Relaxed structures from a DFT study of a free-standing (111) film of 5 cation layers cut from monoclinic (P21/c) ZrO2; with 5 H2O taken up on each face per 49 Å² cell

They can include metastable forms, forms that only their symmetry keeps from distorting, and reference structures, such as a clean host or a free molecule. Many lattices were held, and may come from another functional. Learned potentials proposed many of the starting structures, and made any amorphous part.

A film (20 H, 50 O and 20 Zr atoms), relaxed in r2SCAN+rVV10:
90
Lattice="7.3283 0 0 -3.1496 6.743 0 0 0 34.2" pbc="T T F"
H 4.03 3.148 7.011
O 3.908 2.847 7.914
H 3.987 3.669 8.543
H 4.536 1.432 8.55
H 2.358 2.407 8.658
H 1.006 6.686 8.894
O 4.858 0.603 8.984
O 1.576 2.089 9.15
H 0.848 2.76 9.098
H -1.287 3.744 9.216
H 3.372 5.385 9.215
O 4.017 4.744 9.544
O -0.512 3.492 9.728
H -1.935 5.761 9.746
H -0.469 1.962 10.187
O -1.132 6.156 10.164
O 1.654 5.382 10.625
O -0.314 1.118 10.707
O 3.591 2.084 10.99
Zr 1.769 1.165 11.294
Zr 5.084 0.579 11.353
Zr 3.232 4.187 11.523
Zr -0.149 4.662 11.472
O 1.312 3.18 11.921
O 5.242 4.262 12.07
O 0.071 6.627 12.342
O 3.076 5.983 12.58
O 5.515 1.645 13.089
O 1.133 0.981 13.312
O 3.287 3.406 13.559
O -0.12 4.382 13.71
Zr 5.287 3.418 14.064
Zr 1.402 2.947 14.19
Zr 6.566 0.235 14.332
Zr -0.482 6.495 14.427
O -2.376 5.535 14.783
O 1.513 6.542 14.95
O -0.465 2.202 15.185
O 2.407 1.502 15.449
O 1.834 3.964 15.924
O 4.704 3.269 16.146
O -0.414 5.638 16.401
O 3.474 6.685 16.576
Zr -2.33 5.232 17.009
Zr 1.577 5.709 16.954
Zr 6.264 2.058 17.243
Zr 2.842 2.533 17.187
O 4.367 1.082 17.62
O 0.926 2.129 17.796
O 3.136 4.497 18.05
O -1.323 3.802 18.273
O -1.896 6.265 18.747
O 0.977 5.565 19.011
O 6.327 1.225 19.247
O 2.887 2.232 19.413
Zr 0.993 1.271 19.771
Zr 4.423 0.788 19.864
Zr -0.891 4.821 20.007
Zr 2.553 4.347 20.133
O 0.631 3.384 20.487
O 4.553 4.361 20.638
O 2.529 0.043 20.884
O 2.325 6.12 21.107
O 4.764 1.783 21.617
O 0.441 1.139 21.855
O 2.598 3.504 22.127
O -0.801 4.587 22.276
Zr 0.66 3.105 22.725
Zr 4.608 3.578 22.674
Zr 5.905 0.442 22.843
Zr -1.258 6.602 22.903
O 4.249 5.683 23.207
O 0.825 6.65 23.491
O 6.185 2.384 23.572
O 1.643 1.612 24.033
H 0.98 5.806 24.012
H 2.446 2.007 24.452
O 1.023 4.276 24.469
O 3.822 3.026 24.654
H 4.468 2.386 24.983
H 1.798 4.024 24.981
O -1.065 5.68 25.048
H -0.338 5.008 25.1
O 6.131 0.421 25.214
H -0.498 1.084 25.302
H -1.847 5.363 25.54
H 3.305 6.337 25.649
H 3.853 4.102 25.656
O 3.933 4.923 26.286
H 3.81 4.622 27.189

A film (20 H, 50 O and 20 Zr atoms), relaxed in r2SCAN+rVV10:
90
Lattice="7.3283 0 0 -3.1496 6.743 0 0 0 34.2" pbc="T T F"
H 4.008 3.16 7.016
O 3.886 2.86 7.919
H 3.964 3.682 8.548
H 4.514 1.447 8.555
H 2.337 2.418 8.664
H 0.987 6.7 8.9
O 4.837 0.619 8.991
H 0.827 2.775 9.102
O 1.554 2.101 9.155
H -1.302 3.766 9.213
H 3.345 5.397 9.218
O 3.992 4.758 9.549
O -0.528 3.515 9.726
H -1.964 5.774 9.754
H -0.494 1.991 10.193
O -1.163 6.171 10.174
O 1.63 5.4 10.633
O -0.342 1.148 10.717
O 3.565 2.099 11
Zr 1.743 1.181 11.302
Zr 5.061 0.597 11.36
Zr 3.208 4.205 11.53
Zr -0.174 4.677 11.479
O 1.29 3.197 11.929
O 5.221 4.265 12.073
O 0.046 6.639 12.348
O 3.069 6.006 12.575
O 5.477 1.653 13.107
O 1.111 0.997 13.321
O 3.261 3.442 13.571
O -0.146 4.392 13.721
Zr 5.264 3.43 14.071
Zr 1.381 2.959 14.198
Zr 6.544 0.243 14.339
Zr -0.501 6.509 14.434
O -2.392 5.549 14.792
O 1.498 6.527 14.952
O -0.484 2.204 15.194
O 2.414 1.523 15.44
O 1.79 3.96 15.95
O 4.687 3.281 16.154
O -0.438 5.685 16.419
O 3.451 6.684 16.591
Zr -2.346 5.239 17.019
Zr 1.558 5.712 16.965
Zr 2.827 2.532 17.199
Zr 6.251 2.06 17.25
O 4.363 1.091 17.631
O 0.92 2.085 17.798
O 3.123 4.486 18.062
O -1.29 3.82 18.248
O -1.952 6.243 18.787
O 0.972 5.578 19.023
O 6.306 1.285 19.288
O 2.873 2.215 19.43
Zr 0.984 1.268 19.786
Zr 4.42 0.786 19.886
Zr -0.891 4.797 20.009
Zr 2.555 4.344 20.151
O 0.65 3.386 20.485
O 4.569 4.263 20.627
O 2.522 0.01 20.889
O 2.358 6.13 21.099
O 4.657 1.707 21.703
O 0.474 1.177 21.887
O 2.584 3.561 22.171
O -0.78 4.553 22.276
Zr 4.628 3.548 22.682
Zr 0.68 3.091 22.764
Zr 5.918 0.419 22.873
Zr -1.22 6.574 22.891
O 4.296 5.708 23.088
O 6.177 2.342 23.585
O 0.855 6.554 23.605
O 1.769 1.587 24.046
H 1.015 5.833 24.25
H 2.561 1.952 24.476
O 0.939 4.125 24.632
O 3.935 3.453 24.693
H 3.157 4.013 24.838
H -0.443 4.888 25.036
O -1.266 5.463 25.014
H -2.013 4.833 25.064
O 6.207 0.045 25.162
H 1.015 3.512 25.369
H 4 6.739 25.365
H 5.832 0.807 25.705
H 4.702 2.594 25.851
O 5.209 2.04 26.51
H 4.572 1.791 27.184

A film (20 H, 50 O and 20 Zr atoms), relaxed in r2SCAN+rVV10:
90
Lattice="7.3283 0 0 -3.1496 6.743 0 0 0 34.2" pbc="T T F"
H 3.231 5.988 7.024
O 2.595 5.742 7.7
H 3.102 5.186 8.358
H 5.12 0.232 8.503
H 3.803 1.043 8.844
H -0.531 4.274 8.834
O 4.746 0.994 9.046
H 2.494 2.947 9.145
O 1.747 2.316 9.194
H 0.924 2.892 9.169
H 4.65 3.767 9.367
O 3.87 4.325 9.513
O -0.457 3.66 9.572
H -2.086 5.825 9.731
H -0.539 1.959 9.959
O -1.296 6.193 10.164
O -0.38 1.238 10.604
O 1.632 5.441 10.624
O 3.508 2.072 11.125
Zr 5.039 0.62 11.334
Zr 1.696 1.206 11.317
Zr -0.2 4.688 11.443
Zr 3.182 4.234 11.526
O 1.261 3.228 11.932
O 5.226 4.208 12.034
O 0.004 6.6 12.319
O 3.166 6.082 12.493
O 5.434 1.642 13.118
O 1.108 1.029 13.319
O 3.235 3.539 13.586
O -0.174 4.388 13.727
Zr 5.253 3.432 14.057
Zr 1.373 2.981 14.199
Zr 6.536 0.243 14.321
Zr -0.502 6.511 14.421
O -2.387 5.565 14.778
O 1.508 6.465 14.913
O -0.491 2.189 15.184
O 2.46 1.545 15.403
O 1.744 3.94 15.978
O 4.689 3.292 16.145
O -0.444 5.73 16.421
O 3.442 6.674 16.582
Zr -2.342 5.241 17.009
Zr 1.558 5.709 16.959
Zr 6.257 2.057 17.241
Zr 2.829 2.525 17.191
O 4.373 1.092 17.618
O 0.931 2.036 17.779
O 3.127 4.475 18.055
O -1.257 3.826 18.222
O -1.973 6.22 18.797
O 0.978 5.577 19.016
O 6.307 1.301 19.287
O 2.875 2.202 19.422
Zr 0.99 1.254 19.779
Zr 4.428 0.781 19.88
Zr -0.885 4.784 20.001
Zr 2.564 4.335 20.144
O 0.662 3.379 20.473
O 4.581 4.229 20.615
O -0.621 6.738 20.88
O 2.38 6.126 21.083
O 4.651 1.687 21.707
O 0.484 1.168 21.881
O 2.591 3.56 22.166
O -0.772 4.54 22.268
Zr 4.636 3.535 22.675
Zr 0.689 3.081 22.756
Zr 5.927 0.407 22.866
Zr -1.209 6.562 22.883
O 4.307 5.696 23.076
O 6.185 2.329 23.577
O 0.867 6.533 23.596
O 1.783 1.576 24.036
H 1.026 5.812 24.242
H 2.573 1.943 24.469
O 0.944 4.109 24.628
O 3.944 3.443 24.686
H 3.165 4.001 24.832
H -0.436 4.877 25.031
O -1.258 5.453 25.007
H -2.006 4.822 25.057
O 6.218 0.032 25.154
H 1.017 3.494 25.364
H 4.011 6.726 25.357
H 5.843 0.794 25.696
H 4.711 2.582 25.843
O 5.219 2.026 26.501
H 4.583 1.779 27.176

A film (20 H, 50 O and 20 Zr atoms), relaxed in r2SCAN+rVV10:
90
Lattice="7.3283 0 0 -3.1496 6.743 0 0 0 34.1" pbc="T T F"
H 3.306 6.036 6.993
O 2.643 5.759 7.63
H 3.127 5.186 8.291
H 5.138 0.225 8.44
H 3.807 1.017 8.776
H -0.539 4.25 8.773
O 4.749 0.979 8.985
O 1.743 2.295 9.134
H 0.921 2.872 9.111
H 2.491 2.925 9.083
H 4.643 3.74 9.304
O -0.457 3.638 9.51
O 3.869 4.304 9.45
H -2.088 5.802 9.672
H -0.54 1.937 9.896
O -1.297 6.171 10.102
O -0.38 1.214 10.54
O 1.63 5.422 10.559
O 3.507 2.052 11.062
Zr 5.038 0.601 11.271
Zr 1.695 1.185 11.254
Zr -0.201 4.669 11.381
Zr 3.179 4.215 11.462
O 1.259 3.209 11.869
O 5.224 4.189 11.971
O 0.003 6.581 12.257
O 3.163 6.06 12.431
O 5.435 1.622 13.054
O 1.106 1.009 13.256
O 3.234 3.517 13.522
O -0.175 4.369 13.664
Zr 5.251 3.412 13.993
Zr 1.371 2.961 14.135
Zr 6.535 0.222 14.258
Zr -0.503 6.492 14.358
O -2.389 5.545 14.714
O 1.507 6.447 14.851
O -0.492 2.169 15.121
O 2.458 1.526 15.34
O 1.744 3.921 15.914
O 4.688 3.272 16.082
O -0.445 5.709 16.357
O 3.441 6.654 16.519
Zr -2.343 5.221 16.946
Zr 1.557 5.689 16.896
Zr 2.829 2.506 17.127
Zr 6.257 2.038 17.178
O 4.372 1.073 17.555
O 0.931 2.018 17.716
O 3.126 4.455 17.992
O -1.259 3.806 18.159
O -1.973 6.201 18.733
O 0.977 5.558 18.953
O 6.307 1.281 19.223
O 2.875 2.182 19.359
Zr 0.989 1.236 19.715
Zr 4.428 0.761 19.816
Zr -0.886 4.765 19.937
Zr 2.564 4.315 20.08
O 0.661 3.359 20.41
O 4.58 4.21 20.551
O -0.622 6.719 20.818
O 2.378 6.105 21.02
O 4.65 1.667 21.643
O 0.482 1.147 21.817
O 2.589 3.537 22.103
O -0.774 4.519 22.204
Zr 4.634 3.514 22.611
Zr 0.687 3.059 22.693
Zr 5.925 0.385 22.803
Zr -1.211 6.542 22.82
O 4.305 5.675 23.012
O 6.183 2.307 23.514
O 0.865 6.512 23.533
O 1.781 1.555 23.973
H 1.023 5.79 24.178
H 2.571 1.922 24.405
O 3.943 3.423 24.623
O 0.942 4.088 24.564
H 3.164 3.982 24.769
O -1.261 5.431 24.941
H -2.009 4.801 24.991
H -0.439 4.855 24.966
O 6.216 0.01 25.091
H 1.018 3.474 25.301
H 4.009 6.705 25.294
H 5.839 0.771 25.633
H 4.706 2.559 25.778
O 5.21 2 26.436
H 4.571 1.75 27.107

A film (20 H, 50 O and 20 Zr atoms), relaxed in r2SCAN+rVV10:
90
Lattice="7.3283 0 0 -3.1496 6.743 0 0 0 33.3" pbc="T T F"
H 2.744 5.153 7.004
O 1.834 5.47 7.084
H 4.929 0.278 7.583
H -0.576 4.209 7.927
H 3.836 1.334 7.986
H 1.672 5.3 8.049
O 4.75 1.078 8.166
O 1.783 2.332 8.338
H 0.945 2.874 8.266
H 2.509 2.995 8.287
H 4.664 3.74 8.54
O 3.875 4.294 8.647
O -0.445 3.658 8.705
H -2.084 5.825 8.835
H -0.531 1.977 9.094
O -1.315 6.186 9.312
O -0.372 1.25 9.739
O 1.626 5.451 9.712
O 3.518 2.073 10.272
Zr 1.7 1.208 10.439
Zr 5.045 0.638 10.455
Zr 3.195 4.233 10.64
Zr -0.212 4.686 10.57
O 1.269 3.242 11.056
O 5.228 4.205 11.167
O 0.015 6.593 11.441
O 3.142 6.074 11.614
O 5.445 1.643 12.239
O 1.11 1.027 12.437
O 3.242 3.532 12.713
O -0.173 4.387 12.855
Zr 5.255 3.43 13.189
Zr 1.379 2.983 13.319
Zr 6.537 0.24 13.443
Zr -0.499 6.511 13.542
O -2.386 5.565 13.899
O 1.51 6.471 14.039
O -0.489 2.186 14.307
O 2.459 1.544 14.526
O 1.747 3.942 15.1
O 4.691 3.292 15.271
O -0.442 5.729 15.542
O 3.444 6.673 15.705
Zr -2.339 5.243 16.132
Zr 1.56 5.709 16.084
Zr 2.831 2.525 16.313
Zr 6.259 2.057 16.364
O 4.375 1.092 16.741
O 0.934 2.037 16.902
O 3.129 4.475 17.178
O -1.253 3.827 17.343
O -1.97 6.221 17.919
O 0.981 5.578 18.14
O 6.31 1.302 18.41
O 2.878 2.202 18.544
Zr 0.993 1.255 18.902
Zr 4.431 0.782 19.004
Zr -0.882 4.785 19.121
Zr 2.568 4.336 19.266
O 0.665 3.379 19.595
O 4.585 4.229 19.735
O -0.618 6.739 20.002
O 2.384 6.126 20.206
O 4.653 1.688 20.83
O 0.487 1.169 21.002
O 2.595 3.561 21.287
O -0.769 4.541 21.388
Zr 4.64 3.536 21.795
Zr 0.694 3.082 21.876
Zr 5.931 0.408 21.99
Zr -1.205 6.563 22.005
O 4.311 5.697 22.197
O 6.189 2.33 22.697
O 0.871 6.531 22.718
O 1.789 1.578 23.155
H 1.03 5.811 23.364
H 2.579 1.946 23.587
O 3.948 3.442 23.807
O 0.947 4.108 23.751
H 3.169 4 23.954
H -0.432 4.875 24.149
O -1.254 5.451 24.124
H -2.002 4.821 24.175
O 6.222 0.033 24.277
H 1.018 3.491 24.485
H 4.015 6.726 24.482
H 5.846 0.794 24.82
H 4.715 2.582 24.964
O 5.221 2.026 25.623
H 4.582 1.777 26.296
